Relaxed structures from a DFT study of the (-211) twin boundary in monoclinic ZrO2

They can include metastable forms and reference structures, such as a clean host or a free molecule. Learned potentials proposed many of the starting structures, and made any amorphous part.

One form of the boundary (112 O and 56 Zr atoms), relaxed in r2SCAN:
168
Lattice="7.4643 0 0 -0.4525 8.5491 0 1.8143 3.7438 31.5489" pbc="T T T"
O 2.492 0.205 0.3
O 0.661 3.301 0.41
Zr 4.226 1.451 0.687
O 4.511 3.695 0.744
Zr 0.786 1.22 0.865
O 6.986 7.766 0.987
O 3.233 6.342 1.183
Zr 2.441 4.336 1.384
O 6.167 1.859 1.506
Zr 6.47 4.081 1.58
O 2.559 2.239 1.838
O 0.73 5.338 1.901
O 5.711 5.79 2.462
O 4.353 0.334 2.646
Zr -0.017 7.017 2.814
O 0.668 0.7 2.96
Zr 3.985 6.741 3.032
O 3.231 4.752 3.253
O 6.844 3.325 3.48
Zr 6.067 1.373 3.635
O 1.946 7.441 3.631
Zr 2.609 1.138 3.787
O 5.78 7.774 4.077
O 4.343 2.232 4.368
O 0.138 5.898 4.645
O 1.82 2.809 4.672
Zr 3.573 4.003 5.237
O 3.819 6.332 5.193
Zr 7.592 3.755 5.447
O 6.859 1.66 5.577
O 5.585 4.539 5.611
Zr 1.827 6.818 5.673
O 2.08 8.957 5.718
Zr 5.892 6.535 5.766
O 1.903 4.811 6.194
O 0.172 6.668 6.973
O 5.321 7.941 7.116
O 3.512 2.972 7.175
O 6.926 3.338 7.516
Zr 2.922 1.137 7.631
Zr 6.654 1.32 7.566
O 2.679 7.509 7.721
O 0.459 9.06 8.026
O 4.692 5.231 8.36
Zr 0.999 6.922 8.84
O 4.404 9.45 8.839
Zr 4.475 7.202 8.916
O 0.917 4.897 9.06
Zr 2.956 4.104 9.193
O 2.31 2.152 9.298
Zr 6.367 4.371 9.341
O 6.489 6.728 9.517
O 2.844 6.283 9.924
O 7.023 2.385 10.016
O 4.626 3.329 10.09
O 1.023 8.159 10.629
Zr 5.289 1.532 10.904
O 4.652 7.876 10.949
Zr 1.316 1.757 11.056
O 2.036 3.729 11.205
O 6.1 5.091 11.417
Zr 6.709 7.126 11.63
O 2.914 9.633 11.729
Zr 2.69 7.392 11.815
O 6.567 9.301 12.011
O 0.973 6.215 12.26
O 3.469 5.681 12.666
O 5.277 2.605 12.806
Zr 1.735 4.463 13.067
O 1.419 2.219 13.171
Zr 5.179 4.721 13.231
O 5.874 6.748 13.442
O 2.32 8.118 13.696
Zr 3.048 10.128 13.833
O 7.24 4.07 13.913
Zr 6.945 1.819 13.991
O 3.387 3.68 14.246
O 4.761 9.167 14.429
O 7.254 8.676 14.892
O 1.638 5.613 15.074
O 5.247 5.224 15.37
Zr 5.521 7.463 15.355
Zr 1.489 7.709 15.541
O 2.245 9.73 15.685
O 6.581 2.563 15.864
Zr 7.337 4.583 16.008
Zr 3.305 4.83 16.194
O 3.579 7.069 16.179
O 7.188 6.68 16.475
O 1.572 3.617 16.657
O 4.065 3.126 17.12
O 5.439 8.613 17.303
O 1.586 8.223 17.636
Zr 1.881 10.474 17.558
Zr 5.778 2.165 17.716
O 6.506 4.175 17.853
O 2.952 5.545 18.107
Zr 3.647 7.572 18.317
O 7.407 10.074 18.378
Zr 7.091 7.83 18.481
O 3.55 9.688 18.743
O 5.357 6.612 18.883
O 7.853 6.078 19.289
O 2.259 2.992 19.538
Zr 6.136 4.901 19.734
O 5.912 2.66 19.82
Zr 2.117 5.167 19.919
O 2.726 7.202 20.132
O 6.79 8.564 20.344
Zr 7.511 10.536 20.493
O 4.175 4.417 20.6
Zr 3.537 10.76 20.645
O 7.803 4.134 20.92
O 4.2 8.964 21.459
O 1.803 9.908 21.533
O 5.982 6.01 21.625
O 2.337 5.565 22.032
Zr 2.459 7.922 22.207
O 6.516 10.141 22.251
Zr 5.87 8.189 22.356
O 7.909 7.396 22.489
Zr 4.351 5.091 22.633
O 4.422 2.843 22.71
Zr 7.827 5.371 22.709
O 4.134 7.062 23.189
O 8.367 3.233 23.523
O 6.147 4.784 23.828
Zr 5.904 11.156 23.918
O 1.901 8.955 24.033
Zr 2.172 10.973 23.983
O 3.505 4.352 24.433
O 5.314 9.321 24.374
O 8.654 5.625 24.576
O 6.923 7.481 25.355
O 6.746 3.336 25.831
Zr 2.934 5.758 25.783
Zr 6.999 5.475 25.876
O 3.241 7.754 25.938
O 1.967 10.633 25.972
Zr 1.234 8.538 26.102
Zr 5.253 8.29 26.312
O 5.008 5.961 26.356
O 8.688 6.395 26.903
O 7.006 9.483 26.877
O 4.483 10.061 27.181
O 3.046 4.519 27.472
Zr 6.217 11.155 27.761
O 6.88 4.852 27.918
Zr 2.759 10.919 27.914
O 1.982 8.968 28.069
O 5.596 7.541 28.296
Zr 4.841 5.552 28.517
O 8.158 11.593 28.589
Zr 8.843 5.276 28.734
O 4.473 11.958 28.903
O 3.115 6.503 29.087
O 8.096 6.955 29.648
O 6.267 10.054 29.711
Zr 2.356 8.212 29.969
O 2.659 10.433 30.043
Zr 6.385 7.957 30.165
O 5.593 5.951 30.366
O 1.84 4.527 30.562
Zr 8.04 11.073 30.684
O 4.315 8.598 30.804
Zr 4.6 10.842 30.862
O 8.165 8.992 31.139
O 6.334 12.088 31.249

One form of the boundary (112 O and 56 Zr atoms), relaxed in r2SCAN:
168
Lattice="7.4643 0 0 -0.4525 8.5491 0 -0.52 1.6675 31.044" pbc="T T T"
O 1.703 3.558 0.071
Zr 0.829 1.593 0.287
O 4.128 7.636 0.335
Zr 4.849 1.31 0.473
O 0.477 8.01 0.698
O 6.564 2.6 0.779
O 2.312 6.073 1.431
O 4.092 2.935 1.473
Zr 5.816 4.231 1.805
O 6.1 6.456 1.845
Zr 2.415 3.999 1.978
O 1.466 2.037 2.175
O 5.404 0.521 2.298
Zr 4.017 7.095 2.44
Zr 0.607 6.876 2.541
O 0.323 4.615 2.559
O 2.336 8.227 2.84
O 4.169 5.024 2.975
O 5.934 3.033 3.733
O -0.144 8.387 3.713
Zr 2.077 1.21 3.986
O 2.454 3.394 4.09
Zr 6.096 0.981 4.178
O 1.526 6.034 4.185
O 4.6 7.562 4.376
Zr 0.42 4.037 4.697
O 4.05 1.594 4.859
Zr 4.405 3.759 5.023
O 0.385 1.999 5.134
O 6.153 5.1 5.132
O 1.686 8.672 5.818
Zr 1.942 6.484 6.042
Zr 5.466 6.78 6.026
O 6.096 0.386 6.298
O 3.855 5.409 6.275
O 1.269 4.629 6.375
O 0.031 6.973 6.729
O 4.947 2.895 6.862
Zr 3.853 1.018 6.95
Zr 0.548 0.61 7.186
O 3.204 7.526 7.386
O 2.082 1.943 7.578
O 5.475 6.881 8.072
O -0.263 4.11 8.394
Zr 3.774 5.92 8.695
O 3.51 3.888 8.83
Zr -0.289 6.098 8.842
O 4.548 1.156 8.888
O 0.569 8.109 8.869
Zr 5.476 3.081 9.001
O -0.191 1.76 9.134
Zr 1.556 3.323 9.137
O 1.747 5.64 9.218
O 5.442 5.171 9.812
O 2.192 1.75 10.378
O 3.621 7.12 10.41
Zr 0.054 8.993 10.65
Zr 3.937 0.718 10.809
O -0.208 6.753 10.849
O 4.935 2.62 11.002
O 0.976 4.091 11.118
Zr 1.849 6.069 11.401
O 5.559 8.58 11.44
Zr 5.294 6.345 11.627
O 1.75 8.193 11.792
O 3.562 5.062 11.911
O 0.375 1.569 12.575
O 6.041 4.714 12.609
Zr 4.335 3.405 12.841
O 4.026 1.196 12.934
Zr 0.296 3.665 13.012
O 1.145 5.646 13.247
O 4.765 7.129 13.425
O 2.355 3.016 13.641
Zr 5.637 9.094 13.578
Zr 2.063 0.778 13.729
O 5.983 2.628 14.031
O -0.121 8.051 14.075
O 2.357 7.697 14.735
O 4.18 4.572 14.8
Zr 0.63 6.421 15.106
O 0.359 4.188 15.159
Zr 4.056 6.674 15.303
O 4.918 8.671 15.469
O 1.574 1.546 15.575
Zr 2.435 3.543 15.741
Zr 5.862 3.795 15.938
O 6.133 6.029 15.885
O 2.311 5.645 16.244
O 4.135 2.52 16.309
O 6.613 2.165 16.969
O 0.509 7.588 17.013
Zr 4.429 9.439 17.315
O 4.136 7.201 17.403
Zr 0.855 1.123 17.466
O 1.726 3.087 17.619
O 5.347 4.57 17.797
Zr 6.196 6.551 18.032
O 2.466 9.02 18.11
Zr 2.157 6.811 18.203
O 0.451 5.502 18.435
O 6.117 8.648 18.469
O 2.93 5.154 19.133
O 4.741 2.024 19.252
Zr 1.198 3.871 19.417
O 0.933 1.636 19.604
Zr 4.643 4.147 19.643
O 5.516 6.125 19.926
O 1.557 7.596 20.042
O 6.7 3.464 20.195
Zr 2.554 9.499 20.235
Zr 6.438 1.224 20.394
O 2.87 3.097 20.634
O 4.3 8.467 20.666
O 1.05 5.046 21.232
O 4.745 4.577 21.826
Zr 4.936 6.894 21.907
O 6.682 8.456 21.91
Zr 1.015 7.136 22.043
O 5.923 2.107 22.175
Zr 6.781 4.118 22.202
O 2.982 6.328 22.214
O 1.944 9.061 22.156
Zr 2.718 4.296 22.349
O 6.755 6.106 22.65
O 1.017 3.336 22.972
O 4.409 8.274 23.466
O 3.288 2.69 23.658
Zr 5.944 9.607 23.858
Zr 2.638 9.199 24.094
O 1.545 7.321 24.182
O 6.461 3.244 24.315
O 5.223 5.588 24.669
O 0.396 9.83 24.746
O 2.637 4.808 24.769
Zr 1.026 3.437 25.018
Zr 4.55 3.733 25.002
O 4.806 1.545 25.226
O 0.339 5.117 25.912
O 6.107 8.218 25.91
Zr 2.086 6.457 26.021
O 2.442 8.622 26.185
Zr 6.071 6.179 26.347
O 1.891 2.655 26.668
O 4.966 4.183 26.859
Zr 0.396 9.235 26.866
O 4.038 6.823 26.954
Zr 4.414 9.006 27.058
O 6.636 1.83 27.331
O 0.558 7.183 27.311
O 2.323 5.193 28.069
O 4.156 1.989 28.204
Zr 5.885 3.341 28.503
O 6.168 5.602 28.485
Zr 2.474 3.122 28.604
O 1.088 9.696 28.746
O 5.025 8.179 28.869
Zr 4.077 6.218 29.066
O 0.392 3.761 29.199
Zr 0.676 5.986 29.239
O 4.179 4.143 29.613
O 2.4 7.282 29.571
O 6.015 2.206 30.346
O -0.072 7.617 30.265
Zr 1.643 8.907 30.571
O 2.364 2.581 30.709
Zr 5.663 8.623 30.757
O 4.789 6.658 30.973

One form of the boundary (112 O and 56 Zr atoms), relaxed in r2SCAN:
168
Lattice="7.4643 0 0 -0.4525 8.5491 0 -0.6978 1.9704 31.3983" pbc="T T T"
O 5.429 3.558 0.065
Zr 4.557 1.593 0.283
O 0.395 7.634 0.337
Zr 1.12 1.31 0.466
O 4.208 8.013 0.702
O 2.833 2.596 0.782
O 6.035 6.076 1.446
O 0.36 2.936 1.464
Zr 2.084 4.227 1.812
O 2.37 6.459 1.851
Zr 6.146 3.997 1.969
O 5.208 2.032 2.17
O 1.656 0.533 2.297
Zr 0.29 7.093 2.436
O 4.056 4.607 2.558
Zr 4.333 6.876 2.558
O 6.068 8.217 2.858
O 0.434 5.025 2.965
O 2.192 3.025 3.744
O 3.583 8.403 3.726
Zr 5.827 1.214 3.979
O 6.182 3.399 4.082
Zr 2.333 0.978 4.185
O 5.161 6.048 4.24
O 0.894 7.575 4.353
Zr 4.161 4.038 4.707
O 0.306 1.612 4.924
Zr 0.66 3.764 5.045
O 2.429 5.068 5.145
O 4.122 1.985 5.164
O 5.445 8.666 5.8
Zr 1.753 6.753 5.994
O 0.075 5.492 6.107
Zr 5.664 6.454 6.101
O 1.884 8.926 6.317
O 4.992 4.601 6.402
O 3.757 6.992 6.809
Zr 4.303 0.598 7.027
O 1.116 2.959 6.951
Zr 0.064 1.098 7.084
O 6.717 7.58 7.585
O 5.715 1.942 7.693
O 1.585 6.759 7.991
O 3.358 4.282 8.458
O -0.357 4.05 8.933
Zr -0.09 6.076 8.908
O 3.809 8.365 8.924
O 0.78 1.271 9.008
Zr 3.302 6.274 8.976
Zr 1.648 3.241 9.143
Zr 5.125 3.467 9.309
O 5.325 5.816 9.383
O 3.388 2.162 9.689
O 1.617 5.341 9.987
O 5.844 1.847 10.462
O -0.198 7.279 10.578
Zr 3.667 9.165 10.823
Zr 0.11 0.887 10.968
O 3.43 6.913 10.999
O 0.998 2.804 11.14
O 4.669 4.239 11.29
Zr 5.469 6.228 11.576
O 1.724 8.736 11.637
Zr 1.475 6.505 11.811
O 5.388 8.352 11.956
O -0.264 5.246 12.098
O 4.023 1.723 12.762
O 2.222 4.849 12.75
Zr 0.503 3.563 13.001
O 0.2 1.349 13.1
Zr 3.937 3.814 13.182
O 4.757 5.805 13.414
O 0.967 7.271 13.618
O 5.998 3.174 13.813
Zr 1.812 9.246 13.761
Zr 5.707 0.926 13.9
O 2.151 2.784 14.198
O 3.52 8.211 14.269
O 6 7.835 14.896
O 0.363 4.727 14.978
O 3.999 4.337 15.323
Zr 4.273 6.573 15.287
Zr 0.232 6.825 15.486
O 1.075 8.828 15.647
O 5.239 1.692 15.751
Zr 6.082 3.695 15.912
Zr 2.041 3.946 16.112
O 2.315 6.183 16.075
O 5.951 5.792 16.42
O 0.314 2.685 16.502
O 2.794 2.308 17.13
O 4.163 7.735 17.2
Zr 0.607 9.593 17.498
Zr 4.502 1.273 17.637
O 0.316 7.346 17.585
O 5.347 3.248 17.781
O 1.557 4.714 17.985
Zr 2.377 6.706 18.216
O 6.114 9.17 18.299
Zr 5.811 6.957 18.397
O 4.093 5.67 18.648
O 2.291 8.797 18.636
O 6.578 5.274 19.301
O 0.926 2.168 19.442
Zr 4.839 4.015 19.588
O 4.59 1.783 19.761
Zr 0.845 4.291 19.823
O 1.645 6.281 20.108
O 5.316 7.715 20.258
O 2.884 3.607 20.399
Zr 6.204 9.632 20.43
Zr 2.647 1.354 20.575
O 6.512 3.24 20.82
O 0.47 8.673 20.937
O 4.697 5.179 21.411
O 2.926 8.357 21.709
O 0.989 4.704 22.016
Zr 1.189 7.053 22.089
Zr 4.666 7.278 22.255
Zr 3.012 4.245 22.422
O 5.534 9.249 22.39
O 2.505 2.155 22.474
Zr 6.404 4.443 22.49
O 6.671 6.47 22.466
O 2.956 6.237 22.94
O 4.729 3.76 23.407
O 0.599 8.578 23.705
O -0.403 2.94 23.814
Zr 6.25 9.422 24.314
O 5.198 7.56 24.447
Zr 2.011 9.922 24.371
O 2.557 3.528 24.589
O 1.322 5.919 24.996
O 4.43 1.594 25.081
Zr 0.65 4.066 25.297
O 6.239 5.027 25.292
Zr 4.561 3.766 25.404
O 0.869 1.853 25.598
O 2.192 8.535 26.234
O 3.885 5.451 26.253
Zr 5.654 6.756 26.353
O 6.008 8.907 26.474
Zr 2.153 6.481 26.692
O 5.421 2.945 27.045
O 1.153 4.472 27.158
Zr 3.981 9.542 27.213
O 0.132 7.121 27.316
Zr 0.487 9.305 27.42
O 2.731 2.116 27.672
O 4.122 7.495 27.654
O 5.88 5.494 28.433
O 0.246 2.303 28.54
Zr 1.982 3.643 28.841
O 2.258 5.912 28.84
Zr 6.024 3.427 28.963
O 4.658 9.987 29.101
O 1.106 8.488 29.228
Zr 0.168 6.523 29.429
O 3.944 4.06 29.548
Zr 4.23 6.292 29.586
O 5.955 7.584 29.935
O 0.279 4.444 29.953
O 3.481 7.923 30.616
O 2.106 2.506 30.696
Zr 5.194 9.209 30.933
O 5.919 2.885 31.062
Zr 1.757 8.927 31.115
O 0.885 6.961 31.333
